Relaxed point defects in CsPS3 (Immm)

Each is one defect in a periodic cell, named by the atoms that it adds and removes. Nearby atoms may have rearranged, and its site needn't be the most stable one. Unless it was free, the lattice is the bulk crystal's, which may come from another functional.

One S vacancy (Cs10P10S29, charge +2), loosely relaxed in r2SCAN:
49
Lattice="9.0856 7.2525 0 0 -7.2525 -9.5913 -4.5428 10.8787 -4.7956" pbc="T T T"
P 4.568 10.071 -13.174
S -0.181 1.714 -12.142
S -0.033 5.617 -12.057
S 0.139 9 -12.108
S 4.55 5.34 -12.005
S 4.57 8.995 -11.609
P -0.108 0.058 -11.072
P 0.058 7.324 -11.069
Cs 2.282 -3.354 -9.567
S -1.626 0.087 -9.555
S 1.474 0.145 -9.626
Cs 2.185 3.693 -9.633
Cs 6.796 3.832 -9.588
S 1.608 7.315 -9.593
S -1.497 7.368 -9.595
Cs -2.036 3.715 -9.496
Cs 2.048 10.926 -9.484
S 7.519 -0.232 -9.422
P -0.038 0.077 -8.102
P 0.057 7.305 -8.101
S 4.548 9.162 -7.392
S 4.576 1.983 -7.31
S 4.558 5.372 -7.288
S 4.524 12.541 -7.306
S 0.067 5.584 -7.15
S 0.018 -1.641 -7.126
S -0.041 1.737 -7.051
S 0.041 8.972 -7.055
P 4.55 3.676 -6.298
P 4.544 10.818 -6.334
Cs 2.43 0.084 -4.918
Cs -2.239 6.983 -4.906
Cs 6.637 7.248 -4.883
S 6.107 10.796 -4.856
Cs 2.24 14.216 -4.889
S 6.081 3.642 -4.782
S 2.975 3.686 -4.832
S 3.007 10.771 -4.834
Cs 2.366 7.251 -4.727
S -2.926 10.657 -4.623
P 4.567 10.856 -3.359
P 4.499 3.659 -3.332
S 0.036 -1.626 -2.527
S -0.062 5.586 -2.439
S 4.411 1.959 -2.328
S 4.567 5.345 -2.31
S 4.596 9.208 -2.283
S 0.019 1.805 -2.22
P 0.03 0.02 -1.53

One S vacancy (Cs10P10S29, charge -2), loosely relaxed in r2SCAN:
49
Lattice="9.0856 7.2525 0 0 -7.2525 -9.5913 -4.5428 10.8787 -4.7956" pbc="T T T"
P -4.141 3.621 -12.758
S 0.047 5.513 -12.052
S 0.059 1.729 -12.033
S 4.543 5.316 -11.85
S 4.497 9.151 -11.677
S 4.54 12.604 -11.675
P -0.006 -0.012 -11.107
P -0.042 7.222 -11.08
Cs 2.2 10.917 -9.761
Cs 2.033 -4.143 -9.584
S 1.546 -0.127 -9.624
S -1.561 -0.039 -9.626
S 7.99 0.019 -9.561
Cs 7.007 3.426 -9.604
Cs -2.22 3.598 -9.615
Cs 2.144 3.615 -9.59
S -1.571 7.208 -9.572
S 1.541 7.296 -9.618
P -0.008 -0.055 -8.137
P 0.007 7.259 -8.115
S 4.388 -2 -7.332
S 4.479 1.937 -7.287
S 4.479 5.308 -7.3
S 4.552 12.614 -7.273
S 0.025 1.659 -7.164
S 4.492 9.229 -7.245
S -0.047 -1.725 -7.111
S 0.038 5.582 -7.087
S 0.019 8.956 -7.115
P 4.488 3.627 -6.276
P 4.517 10.935 -6.261
S 2.939 3.605 -4.791
S 6.053 3.67 -4.806
Cs 2.377 7.278 -4.806
Cs -2.531 7.724 -4.771
S 6.069 10.924 -4.772
S 2.948 10.971 -4.782
Cs 2.442 14.745 -4.79
Cs 2.313 -0.034 -4.715
Cs 6.757 7.274 -4.655
P 4.506 3.626 -3.311
P 4.506 10.906 -3.303
S -0.087 -1.714 -2.668
S -0.073 1.731 -2.683
S -0.063 5.606 -2.595
S 4.598 1.928 -2.324
S 4.422 5.297 -2.281
S 4.452 9.192 -2.33
P 0.371 0.01 -1.595

One S vacancy (Cs10P10S29, charge +1, atomic moments summing to 0.6 μB), loosely relaxed in r2SCAN:
49
Lattice="9.0856 7.2525 0 0 -7.2525 -9.5913 -4.5428 10.8787 -4.7956" pbc="T T T"
P 4.557 10.592 -12.873
S -0.077 1.711 -12.107
S -0.08 5.596 -12.088
S 0.023 8.979 -12.082
S 4.498 5.346 -12.007
S 4.555 8.999 -11.749
P -0.047 0.035 -11.079
P -0.013 7.286 -11.079
Cs 2.238 -3.486 -9.663
Cs 6.832 3.739 -9.693
S -1.585 0.037 -9.575
S 1.523 0.071 -9.609
Cs 2.187 3.657 -9.619
S -1.546 7.297 -9.572
S 1.563 7.259 -9.616
S 7.536 -0.016 -9.458
Cs -2.032 3.631 -9.468
Cs 2.047 10.856 -9.487
P -0.013 0.003 -8.109
P 0.031 7.263 -8.11
S 4.551 9.162 -7.359
S 4.537 12.546 -7.354
S 4.606 1.951 -7.332
S 4.58 5.338 -7.3
S 0.009 -1.709 -7.135
S -0.008 1.668 -7.057
S 0.049 5.563 -7.116
S 0.035 8.939 -7.076
P 4.537 10.849 -6.351
P 4.584 3.636 -6.316
Cs -2.322 7.166 -4.858
S 2.974 10.838 -4.872
S 6.082 10.85 -4.853
Cs 2.357 0.025 -4.811
S 3.017 3.629 -4.84
S 6.127 3.609 -4.814
Cs 2.387 7.238 -4.778
Cs 6.699 7.238 -4.8
Cs 2.32 14.418 -4.838
S -2.963 10.869 -4.661
P 4.517 10.878 -3.384
P 4.557 3.628 -3.348
S -0.029 5.583 -2.474
S 0.018 -1.664 -2.373
S 0.009 1.732 -2.343
S 4.512 1.942 -2.326
S 4.58 5.322 -2.345
S 4.526 9.214 -2.333
P 0.015 0.029 -1.395

One S vacancy (Cs10P10S29, charge -1, atomic moments summing to 0.6 μB), relaxed in r2SCAN:
49
Lattice="9.0856 7.2525 0 0 -7.2525 -9.5913 -4.5428 10.8787 -4.7956" pbc="T T T"
P 4.598 10.881 -13.039
S 0.049 1.684 -12.05
S 0.027 5.543 -12.084
S -0.046 8.917 -12.104
S 4.533 5.333 -11.874
S 4.539 9.171 -11.944
S 4.547 12.588 -11.941
P 0.009 -0.029 -11.074
P -0.004 7.238 -11.084
Cs 2.236 10.892 -9.792
Cs -2.243 3.609 -9.719
Cs 2.114 -3.834 -9.598
S 1.554 -0.082 -9.581
S -1.552 -0.034 -9.598
S 7.432 0.006 -9.589
Cs 6.958 3.532 -9.593
Cs 2.169 3.603 -9.59
S -1.543 7.232 -9.583
S 1.562 7.254 -9.608
P -0.009 -0.032 -8.097
P 0.022 7.252 -8.108
S 4.522 1.945 -7.282
S 4.514 5.32 -7.291
S 4.545 9.203 -7.271
S 4.544 12.586 -7.318
S -0.034 -1.708 -7.072
S 0.007 1.675 -7.118
S 0.022 5.575 -7.08
S 0.043 8.953 -7.116
P 4.525 3.636 -6.276
P 4.541 10.91 -6.292
S 2.98 3.623 -4.78
S 6.087 3.656 -4.798
Cs 2.408 7.261 -4.781
Cs -2.439 7.441 -4.8
S 2.982 10.93 -4.806
S 6.089 10.939 -4.796
Cs 2.421 14.611 -4.796
Cs 2.325 -0.006 -4.659
Cs 6.795 7.281 -4.596
P 4.544 3.626 -3.302
P 4.532 10.914 -3.316
S -0.016 5.56 -2.527
S -0.003 -1.702 -2.444
S 0.008 1.714 -2.439
S 4.592 1.927 -2.312
S 4.511 5.301 -2.272
S 4.523 9.21 -2.325
P 0.055 0.004 -1.344

One Cs vacancy (Cs9P10S30, charge -1), relaxed in r2SCAN:
49
Lattice="9.0856 7.2525 0 0 -7.2525 -9.5913 -4.5428 10.8787 -4.7956" pbc="T T T"
P 4.48 10.85 -12.91
S 0.006 1.765 -12.024
S 0.097 5.556 -12.005
S 0.104 8.944 -11.993
S 4.537 9.113 -11.977
S 4.594 5.307 -11.877
S 4.421 12.471 -11.805
P -0.054 0.03 -11.086
P 0.073 7.246 -11.014
S 1.488 -0.128 -9.608
S -1.609 0.011 -9.594
S 7.462 -0.012 -9.601
Cs -2.173 3.64 -9.625
Cs 2.205 3.581 -9.606
Cs 7.255 3.625 -9.599
S -1.518 7.251 -9.556
Cs 2.157 10.829 -9.572
S 1.592 7.222 -9.471
P -0.043 0.027 -8.116
P 0 7.246 -8.042
S 4.562 1.922 -7.377
S 4.546 5.303 -7.378
S 4.547 9.182 -7.271
S 4.549 12.56 -7.293
S 0.012 1.764 -7.182
S -0.094 -1.597 -7.017
S -0.039 5.563 -7.022
S -0.011 8.942 -7.038
P 4.577 3.612 -6.37
P 4.558 10.88 -6.273
S 3.049 3.616 -4.853
S 6.156 3.613 -4.927
Cs 2.363 0.005 -4.796
Cs 2.376 7.24 -4.75
Cs 6.661 7.247 -4.835
Cs -2.434 7.333 -4.802
S 3.017 10.886 -4.778
S 6.126 10.894 -4.804
S -3.072 11.01 -4.806
Cs 2.234 14.498 -4.799
P 4.629 3.616 -3.392
P 4.586 10.879 -3.299
S -0.122 1.599 -2.598
S -0.123 5.666 -2.603
S -0.013 -1.758 -2.436
S 4.656 1.924 -2.402
S 4.651 5.31 -2.402
S 4.592 9.182 -2.307
P -0.068 -0.025 -1.496

One P vacancy (Cs10P9S30, charge -5), loosely relaxed in r2SCAN:
49
Lattice="9.0856 7.2525 0 0 -7.2525 -9.5913 -4.5428 10.8787 -4.7956" pbc="T T T"
S 0.055 1.713 -12.05
S 0.068 5.56 -12.11
S 4.53 5.369 -11.708
S 4.543 9.786 -11.744
S 4.573 11.872 -11.699
P -0.094 -0.016 -11.069
P -0.051 7.231 -11.058
Cs 2.128 10.875 -9.68
Cs 2.088 -3.907 -9.595
S 1.686 -0.145 -9.62
S -1.569 -0.029 -9.629
Cs 7.08 3.43 -9.634
Cs -2.2 3.55 -9.587
S -1.555 7.16 -9.579
S 1.641 7.247 -9.578
Cs 2.12 3.552 -9.547
P 0.27 -0.132 -8.07
P 0.138 7.168 -8.081
S 4.522 1.949 -7.357
S 4.414 -1.953 -7.275
S 4.432 5.324 -7.291
S 4.356 12.642 -7.252
S 0.227 -1.838 -7.054
S 0.153 5.463 -7.073
S 4.347 9.258 -7.137
S 0.177 12.844 -7.053
S 0.306 1.555 -7.018
S 0.083 8.83 -7.009
P 4.454 3.613 -6.291
P 4.328 10.992 -6.179
S -2.796 10.923 -5.423
S 2.927 3.531 -4.829
S 6.132 3.647 -4.824
Cs 2.447 14.885 -4.799
Cs 2.366 7.225 -4.733
S 2.825 11.046 -4.684
S 6.007 11.042 -4.713
Cs 6.704 7.3 -4.627
Cs -2.587 7.661 -4.601
Cs 2.455 -0.083 -4.488
P 4.617 3.617 -3.334
P 4.513 10.984 -3.221
S -0.017 1.75 -2.789
S -0.064 -1.696 -2.736
S -0.114 5.6 -2.6
S 4.488 5.314 -2.324
S 4.502 9.253 -2.265
P -0.018 0.045 -1.622
S 7.367 7.338 -0.53

One P vacancy (Cs10P9S30, charge -3), relaxed in r2SCAN:
49
Lattice="9.0856 7.2525 0 0 -7.2525 -9.5913 -4.5428 10.8787 -4.7956" pbc="T T T"
S 0.109 5.544 -12.077
S 0.112 1.69 -12.019
S 4.542 5.38 -11.785
S 4.572 9.774 -11.757
S 4.586 11.844 -11.758
P 0.015 7.228 -11.059
P 0.034 -0.024 -11.046
Cs 2.179 10.898 -9.675
Cs 2.042 -3.966 -9.555
S 1.583 -0.11 -9.553
S -1.537 -0.03 -9.584
Cs 7.074 3.348 -9.604
Cs -2.185 3.581 -9.586
Cs 2.137 3.624 -9.563
S 1.624 7.303 -9.617
S -1.509 7.165 -9.541
P 0.016 -0.075 -8.071
P 0.092 7.198 -8.088
S 4.408 -1.976 -7.283
S 4.491 1.951 -7.303
S 4.459 5.325 -7.278
S 4.483 9.235 -7.162
S 4.535 12.619 -7.245
S -0.033 -1.756 -7.059
S 0.043 1.616 -7.069
S 0.149 5.497 -7.089
S 0.092 12.859 -7.058
S 0.07 8.858 -7.03
P 4.488 3.629 -6.274
P 4.498 10.957 -6.207
S -2.791 10.895 -5.423
S 2.948 3.569 -4.78
S 6.069 3.661 -4.82
Cs 2.386 7.249 -4.762
Cs 2.464 14.872 -4.804
Cs -2.563 7.613 -4.72
S 2.935 11.026 -4.73
S 6.052 10.973 -4.717
Cs 6.693 7.284 -4.554
Cs 2.429 -0.068 -4.495
P 4.529 3.639 -3.303
P 4.496 10.97 -3.243
S -0.043 -1.723 -2.755
S 0.004 1.74 -2.779
S -0.014 5.57 -2.509
S 4.444 5.331 -2.306
S 4.451 9.259 -2.272
P -0.008 0.015 -1.63
S 7.353 7.288 -0.573

One P vacancy (Cs10P9S30, charge -1), relaxed in r2SCAN:
49
Lattice="9.0856 7.2525 0 0 -7.2525 -9.5913 -4.5428 10.8787 -4.7956" pbc="T T T"
S 4.171 10.82 -12.273
S 0.086 8.86 -12.167
S 0.103 5.479 -12.1
S -0.035 1.606 -12.032
S 4.533 5.344 -11.924
S 4.368 12.758 -11.667
P 0.106 7.194 -11.135
P -0.028 -0.1 -11.045
Cs -2.22 3.656 -9.787
S 1.676 7.222 -9.662
S 1.537 -0.134 -9.571
Cs 2.163 3.542 -9.608
S -1.439 7.233 -9.635
Cs 2.046 10.985 -9.581
Cs 2.066 -3.888 -9.507
S -1.569 -0.107 -9.549
Cs 6.944 3.445 -9.512
S 7.769 -0.207 -9.273
P 0.128 7.207 -8.171
P -0.001 -0.046 -8.066
S 4.464 1.906 -7.257
S 4.492 5.289 -7.331
S 4.556 9.184 -7.32
S 4.572 12.559 -7.324
S 0.103 5.504 -7.181
S 0.004 1.688 -7.137
S 0.134 8.879 -7.139
S -0.003 -1.69 -6.996
P 4.478 3.619 -6.291
P 4.556 10.873 -6.315
S -2.526 10.736 -5.148
Cs -2.339 7.266 -4.964
Cs 2.328 14.477 -4.939
S 2.91 3.639 -4.818
S 6.023 3.677 -4.797
Cs 2.383 7.245 -4.778
S 2.988 10.885 -4.839
S 6.093 10.879 -4.811
Cs 6.777 7.266 -4.617
Cs 2.264 -0.028 -4.484
P 4.455 3.667 -3.325
P 4.528 10.908 -3.338
S -0.044 5.486 -2.492
S 8.941 5.509 -2.369
S -0.106 1.609 -2.282
S 4.482 1.976 -2.32
S 4.416 5.345 -2.299
S 4.498 9.224 -2.321
P 0.259 -0.098 -1.263

One P vacancy (Cs10P9S30, charge -2, atomic moments summing to 0.6 μB), relaxed in r2SCAN:
49
Lattice="9.0856 7.2525 0 0 -7.2525 -9.5913 -4.5428 10.8787 -4.7956" pbc="T T T"
S 0.073 5.523 -12.099
S -0.065 8.894 -12.097
S 0.069 1.674 -12.012
S 4.491 5.399 -11.862
S 4.584 9.698 -11.453
S 4.589 11.677 -11.547
P 0.024 -0.048 -11.058
P 0.033 7.21 -11.095
S 7.422 0.07 -9.836
Cs 2.112 -3.891 -9.677
Cs 6.979 3.446 -9.742
S -1.528 -0.08 -9.569
S 1.573 -0.146 -9.568
Cs 2.176 3.582 -9.584
S -1.49 7.187 -9.566
S 1.62 7.243 -9.628
Cs 1.953 10.892 -9.627
Cs -1.963 3.565 -9.489
P 0.022 -0.12 -8.073
P 0.089 7.215 -8.115
S 4.545 12.622 -7.355
S 4.549 1.981 -7.347
S 4.467 5.361 -7.328
S 4.497 9.241 -7.229
S -0.022 -1.793 -7.05
S 0.068 1.575 -7.07
S 0.114 5.539 -7.078
S 0.082 8.896 -7.092
P 4.512 3.664 -6.332
P 4.502 10.972 -6.297
S -2.788 10.872 -5.197
S 6.072 3.713 -4.856
Cs -2.466 7.507 -4.891
Cs 2.42 14.818 -4.88
S 2.963 3.592 -4.84
Cs 2.395 7.29 -4.785
S 6.038 11.01 -4.786
S 2.923 11.057 -4.829
Cs 2.307 -0.05 -4.451
Cs 6.739 7.33 -4.533
P 4.524 3.661 -3.361
P 4.461 10.996 -3.333
S -0.017 1.734 -2.579
S 9 5.568 -2.567
S -0.018 5.562 -2.543
S 4.421 9.278 -2.369
S 4.619 1.991 -2.333
S 4.429 5.343 -2.348
P -0.006 0.028 -1.405

One interstitial Cs atom (Cs11P10S30, charge +1), relaxed in r2SCAN:
51
Lattice="9.0856 7.2525 0 0 -7.2525 -9.5913 -4.5428 10.8787 -4.7956" pbc="T T T"
P 4.293 10.871 -12.888
S 0.012 5.703 -12.058
S 0.006 1.565 -11.964
S 4.752 5.305 -11.885
S 4.321 9.178 -11.891
S 4.38 12.558 -11.885
P 0.016 -0.147 -10.972
P -0.005 7.39 -11.035
Cs -2.166 3.569 -9.686
Cs 2.092 -3.608 -9.588
S 7.29 0.021 -9.594
Cs 2.228 3.58 -9.648
S -1.569 7.241 -9.587
S 1.573 7.268 -9.596
S -1.54 -0.107 -9.517
S 1.581 -0.087 -9.527
Cs 6.939 3.612 -9.518
Cs 2.174 10.938 -9.507
P 0.009 7.117 -8.149
P 0.024 -0.047 -8.032
S 4.507 5.342 -7.388
S 4.526 1.948 -7.297
S 4.714 9.195 -7.312
S 4.77 12.575 -7.3
S 4.515 -1.806 -7.229
S 0.03 5.431 -7.162
S 0.02 1.676 -7.094
S -0.008 8.798 -7.118
S 0.034 -1.719 -7
P 4.519 3.671 -6.356
P 4.799 10.88 -6.306
S 2.961 3.709 -4.862
S 6.084 3.733 -4.872
Cs 6.688 7.264 -4.876
Cs -2.389 7.177 -4.77
Cs 2.452 7.227 -4.8
S -3.265 10.851 -4.803
Cs 0.002 10.88 -4.793
S 3.268 10.897 -4.803
S 6.343 10.851 -4.802
Cs 2.393 14.571 -4.826
Cs 2.319 0.043 -4.745
P 4.527 3.769 -3.418
P 4.795 10.868 -3.294
S -0.177 1.7 -2.5
S 0.025 5.464 -2.451
S 8.875 5.568 -2.515
S 4.541 2.053 -2.432
S 4.516 5.407 -2.342
S 4.72 9.175 -2.304
P -0.251 0.005 -1.514

S in place of one Cs atom (Cs9P10S31, charge +1), relaxed in r2SCAN:
50
Lattice="9.0856 7.2525 0 0 -7.2525 -9.5913 -4.5428 10.8787 -4.7956" pbc="T T T"
P 4.588 11.067 -12.779
S 0.023 1.192 -12.15
S 0.075 8.831 -11.958
S 4.644 9.272 -12.008
S 0.03 5.445 -11.933
S 4.756 5.337 -11.844
S 4.483 12.645 -11.655
P 0.012 7.147 -10.95
P 0.063 -0.295 -10.897
S -1.538 -0.234 -9.562
S 7.607 0.233 -9.566
Cs 2.239 3.545 -9.642
S 1.574 -0.461 -9.499
Cs -2.172 3.602 -9.491
S -1.586 7.187 -9.505
Cs 2.129 10.793 -9.506
Cs 6.956 3.618 -9.363
S 1.525 7.145 -9.409
P -0.01 -0.19 -7.991
P -0.072 7.193 -7.985
S 4.552 1.896 -7.319
S 4.531 5.275 -7.313
S 4.421 12.584 -7.252
S 0.065 1.602 -7.212
S 4.522 9.218 -7.248
S -0.085 8.905 -7.005
S -0.113 -1.765 -6.858
S -0.118 5.519 -6.943
P 4.488 3.581 -6.299
P 4.532 10.907 -6.23
Cs 2.545 -0.065 -4.932
S 2.866 3.591 -4.907
Cs 2.448 7.242 -4.945
Cs -2.623 7.348 -4.947
Cs 6.543 7.25 -4.849
S 6.179 10.932 -4.845
Cs 2.017 14.438 -4.812
S 5.965 3.576 -4.74
S 3.078 10.874 -4.653
S -2.912 11.33 -4.699
P 4.344 3.603 -3.331
P 4.724 10.901 -3.262
S 0.072 -1.179 -2.577
S 0.236 1.972 -2.626
S 0.171 5.27 -2.62
S 4.329 5.313 -2.357
S 4.289 1.918 -2.32
S 4.794 9.206 -2.262
S 1.274 3.637 -1.916
P 0.121 0.292 -1.302

S in place of one Cs atom (Cs9P10S31, charge -1), relaxed in r2SCAN:
50
Lattice="9.0856 7.2525 0 0 -7.2525 -9.5913 -4.5428 10.8787 -4.7956" pbc="T T T"
P 4.47 10.859 -12.913
S 0.148 5.553 -11.975
S 4.532 9.115 -11.989
S 0.133 1.692 -11.883
S 4.601 5.346 -11.895
S 0.156 8.945 -11.914
S 4.425 12.471 -11.798
P -0.161 -0.107 -11.135
P 0.116 7.233 -10.965
Cs -2.139 3.589 -9.653
S 1.69 -2.571 -9.645
S 1.525 -0.648 -9.639
S -1.658 -0.094 -9.595
S 7.45 -0.003 -9.6
Cs 2.306 3.627 -9.608
Cs 7.213 3.57 -9.601
S -1.482 7.211 -9.518
Cs 2.187 10.82 -9.543
S 1.629 7.202 -9.413
P -0.119 -0.115 -8.089
P 0.03 7.22 -7.995
S 4.61 1.925 -7.394
S 4.594 5.311 -7.375
S 0.167 1.681 -7.336
S 4.601 9.182 -7.26
S 4.595 12.559 -7.339
S -0.016 5.542 -6.969
S 0.008 8.926 -7.005
S -0.278 -1.663 -6.915
P 4.629 3.612 -6.382
P 4.605 10.897 -6.291
S 3.097 3.607 -4.872
S 6.21 3.607 -4.94
Cs -2.501 7.381 -4.868
Cs 2.364 -0.021 -4.805
Cs 6.641 7.299 -4.804
S 3.053 10.916 -4.804
S 6.161 10.943 -4.813
S -3.087 11.03 -4.818
Cs 2.195 14.526 -4.791
Cs 2.376 7.219 -4.695
P 4.678 3.624 -3.413
P 4.611 10.919 -3.317
S -0.359 5.614 -2.731
S -0.123 1.626 -2.6
S 9.039 5.524 -2.458
S 4.689 1.939 -2.407
S 4.712 5.33 -2.447
S 4.615 9.222 -2.323
P -0.083 -0.001 -1.505

S in place of one Cs atom (Cs9P10S31, charge -3), loosely relaxed in r2SCAN:
50
Lattice="9.0856 7.2525 0 0 -7.2525 -9.5913 -4.5428 10.8787 -4.7956" pbc="T T T"
P 4.511 10.806 -12.938
S -0.162 1.921 -12.328
S 0.225 5.63 -12.182
S 0.537 9.039 -12.052
S 4.532 9.048 -12.064
S 4.53 5.369 -11.877
S 4.445 12.394 -11.794
P 0.384 0.248 -11.228
P 0.21 7.314 -11.173
Cs 7.842 3.695 -9.752
S -1.478 7.332 -9.849
S -1.319 -0.02 -9.718
S 7.53 0.045 -9.678
Cs 2.062 3.418 -9.705
Cs -2.115 3.55 -9.707
S 1.627 7.159 -9.514
Cs 2.172 10.842 -9.528
S 1.794 -1.049 -8.564
P -0.049 7.213 -8.211
P -0.157 -0.212 -7.973
S 1.837 -2.958 -7.925
S 4.55 1.922 -7.392
S 4.288 5.289 -7.423
S 4.572 9.224 -7.273
S 4.558 12.59 -7.335
S 0.103 1.632 -7.2
S -0.192 5.538 -7.164
S -0.079 8.911 -7.177
S -1.023 -1.554 -6.814
P 4.44 3.62 -6.412
P 4.552 10.928 -6.285
Cs 2.343 -0.14 -5.063
Cs 2.297 14.529 -4.96
S 2.922 3.577 -4.88
S 6.024 3.689 -4.944
Cs 2.304 7.28 -4.884
Cs -2.297 7.329 -4.753
S 2.987 10.931 -4.821
S -3.008 10.993 -4.818
S 6.093 10.974 -4.789
Cs 6.485 7.408 -4.578
P 4.505 3.601 -3.43
P 4.53 10.954 -3.299
S 0.127 5.783 -2.752
S 0.079 1.555 -2.689
S 4.584 1.887 -2.469
S 0.034 -1.781 -2.449
S 4.477 5.267 -2.393
S 4.517 9.26 -2.303
P 0.038 -0.037 -1.536

S in place of one Cs atom (Cs9P10S31, charge -2, atomic moments summing to 0.6 μB), loosely relaxed in r2SCAN:
50
Lattice="9.0856 7.2525 0 0 -7.2525 -9.5913 -4.5428 10.8787 -4.7956" pbc="T T T"
P 4.515 10.859 -12.943
S -0.179 1.84 -12.169
S 0.264 5.553 -12.066
S 4.516 9.116 -12.018
S 4.575 5.373 -11.859
S 0.314 8.948 -11.93
S 4.503 12.472 -11.833
P -0.024 0.066 -11.195
P 0.223 7.212 -11.03
Cs 2.182 3.474 -9.678
Cs 7.339 3.663 -9.654
S -1.551 -0.062 -9.624
S 7.502 0.043 -9.64
Cs -2.129 3.516 -9.638
S -1.424 7.155 -9.631
Cs 2.221 10.842 -9.582
S 1.685 7.133 -9.434
S 1.747 -2.649 -9.21
S 1.758 -0.696 -8.989
P 0.039 7.188 -8.065
P -0.119 -0.14 -8.028
S 4.594 1.925 -7.419
S 4.398 5.301 -7.383
S 0.12 1.688 -7.269
S 4.567 12.581 -7.323
S 4.55 9.204 -7.232
S 0.2 12.776 -7.236
S 0.003 8.914 -7.112
S -0.05 5.527 -7.015
S -0.601 -1.598 -6.797
P 4.537 3.607 -6.399
P 4.562 10.922 -6.268
Cs 2.321 -0.142 -5.027
S 6.145 3.658 -4.977
S 3.039 3.526 -4.858
Cs 2.253 14.562 -4.865
Cs -2.42 7.377 -4.798
S 3.019 10.944 -4.776
S -3.031 10.984 -4.843
S 6.122 10.984 -4.792
Cs 2.297 7.219 -4.671
Cs 6.531 7.37 -4.716
P 4.644 3.59 -3.428
P 4.582 10.956 -3.288
S -0.023 1.596 -2.652
S -0.247 5.683 -2.749
S -0.03 -1.76 -2.462
S 4.62 5.282 -2.435
S 4.592 9.252 -2.3
P -0.024 -0.017 -1.538

Cs in place of one S atom (Cs11P10S29, charge +1), relaxed in r2SCAN:
50
Lattice="9.0856 7.2525 0 0 -7.2525 -9.5913 -4.5428 10.8787 -4.7956" pbc="T T T"
P 4.233 10.889 -13.31
S 4.671 9.213 -12.367
S 0.043 1.681 -12.113
S 0.035 5.632 -12.088
S 0.035 9.015 -12.065
S 4.529 5.268 -11.995
P 0.029 7.324 -11.072
P 0.02 0.02 -11.048
Cs -2.232 3.645 -9.682
Cs 2.241 10.897 -9.738
Cs 2.23 -3.299 -9.585
S 6.93 -0.001 -9.624
S -1.565 0.051 -9.611
S 1.544 0.149 -9.552
Cs 2.183 3.687 -9.612
Cs 6.846 3.691 -9.617
S -1.524 7.283 -9.592
S 1.597 7.281 -9.617
P -0.036 0.075 -8.087
P 0.051 7.225 -8.133
S 0.101 -5.559 -7.573
S 4.492 9.123 -7.392
S 4.498 1.94 -7.31
S 4.53 5.33 -7.277
S 4.553 12.504 -7.319
S 0.052 5.521 -7.162
S -0.007 -1.634 -7.112
S -0.091 1.747 -7.062
S 0.094 8.908 -7.106
S -4.401 9.216 -6.862
P 4.51 10.788 -6.351
P 4.531 3.625 -6.302
S 6.051 10.705 -4.851
S 2.953 10.802 -4.865
S 3.005 3.618 -4.776
S 6.121 3.604 -4.846
Cs -2.316 6.901 -4.819
Cs 2.435 7.198 -4.802
Cs -1.506 10.889 -4.823
Cs 2.398 14.448 -4.824
Cs 2.306 0.031 -4.741
Cs 6.763 7.187 -4.721
P 4.5 10.802 -3.365
P 4.598 3.634 -3.348
S 0.069 5.566 -2.432
S 4.639 1.932 -2.346
S 4.632 5.314 -2.33
S 4.481 9.147 -2.308
S 0.113 1.694 -2.067
P 8.783 7.265 -1.126

Cs in place of one S atom (Cs11P10S29, charge +3), relaxed in r2SCAN:
50
Lattice="9.0856 7.2525 0 0 -7.2525 -9.5913 -4.5428 10.8787 -4.7956" pbc="T T T"
P 3.953 10.876 -12.842
S 4.544 9.179 -12.202
S -0.154 1.614 -12.141
S 0.032 5.686 -12.073
S 4.555 5.267 -11.999
S 0.206 9.071 -12.022
P -0.076 -0.007 -11.015
P 0.096 7.367 -11.036
Cs 2.411 -3.121 -9.557
S 7.062 -0.069 -9.6
S 1.474 0.228 -9.566
Cs 2.178 3.702 -9.647
Cs 6.76 3.803 -9.593
S -1.498 7.336 -9.606
S -1.624 0.058 -9.546
S 1.62 7.299 -9.543
Cs -2.116 3.663 -9.45
Cs 2.01 10.905 -9.329
P -0.056 0.069 -8.063
P 0.031 7.218 -8.101
S -0.011 -5.519 -7.505
S 4.447 9.145 -7.402
S 4.549 1.908 -7.317
S 4.476 5.292 -7.321
S 0.046 5.495 -7.168
S 4.522 12.516 -7.236
S 0.026 -1.668 -7.134
S -0.107 1.711 -6.989
S -0.015 8.869 -7.016
P 4.533 3.605 -6.321
P 4.493 10.774 -6.304
Cs 6.518 7.163 -5.075
Cs 2.401 0.052 -4.958
S 6.122 3.587 -4.852
S 3.011 3.633 -4.791
Cs -2.22 6.794 -4.802
S 2.963 10.725 -4.795
S 6.062 10.658 -4.839
Cs -1.517 10.938 -4.783
Cs 2.36 14.289 -4.806
Cs 2.358 7.174 -4.74
P 4.594 3.687 -3.364
P 4.54 10.775 -3.329
S 4.704 5.391 -2.384
S 4.52 2.022 -2.29
S 0.03 5.502 -2.334
S 9.002 5.538 -2.264
S 4.563 9.134 -2.247
S 0.024 1.716 -2.084
P 8.481 7.241 -1.579

Cs in place of one S atom (Cs11P10S29, charge -1), relaxed in r2SCAN:
50
Lattice="9.0856 7.2525 0 0 -7.2525 -9.5913 -4.5428 10.8787 -4.7956" pbc="T T T"
P 4.649 10.948 -13.039
S 0.028 1.68 -12.146
S -0.042 5.585 -12.107
S 4.447 5.231 -11.864
S 4.545 9.212 -11.896
S 4.452 12.653 -11.867
P -0.014 0.024 -11.074
P -0.04 7.266 -11.076
Cs 2.219 10.876 -9.874
Cs -2.359 3.675 -9.689
S 1.568 7.21 -9.659
S -1.608 0.081 -9.638
S 1.502 0.112 -9.564
Cs 6.933 3.49 -9.582
Cs 2.073 3.644 -9.594
S 7.424 0.031 -9.522
S -1.55 7.242 -9.548
Cs 2.051 -3.447 -9.439
P -0.093 0.078 -8.109
P 0.06 7.197 -8.128
S 4.457 -1.914 -7.261
S 4.369 1.915 -7.317
S 4.385 5.289 -7.3
S 4.433 9.171 -7.315
S 4.525 12.55 -7.229
S -0.105 -1.625 -7.126
S -0.122 1.755 -7.088
S 0.022 5.52 -7.106
S 0.203 8.892 -7.138
S 0.266 12.878 -7.096
S -4.124 9.204 -6.843
P 4.441 3.592 -6.298
P 4.458 10.839 -6.275
Cs -1.532 10.878 -5.089
S 6.091 3.607 -4.92
Cs 6.578 7.205 -4.927
Cs 2.373 7.173 -4.779
S 2.886 10.85 -4.798
S 5.984 10.751 -4.754
Cs 2.478 14.689 -4.754
Cs 2.223 -0.016 -4.672
S 2.982 3.565 -4.721
Cs -2.495 7.039 -4.627
P 4.634 3.66 -3.341
P 4.415 10.796 -3.283
S 4.625 5.363 -2.366
S 0.021 5.552 -2.422
S 4.378 9.111 -2.277
S 0.405 1.706 -2.081
P 8.294 7.266 -1.931
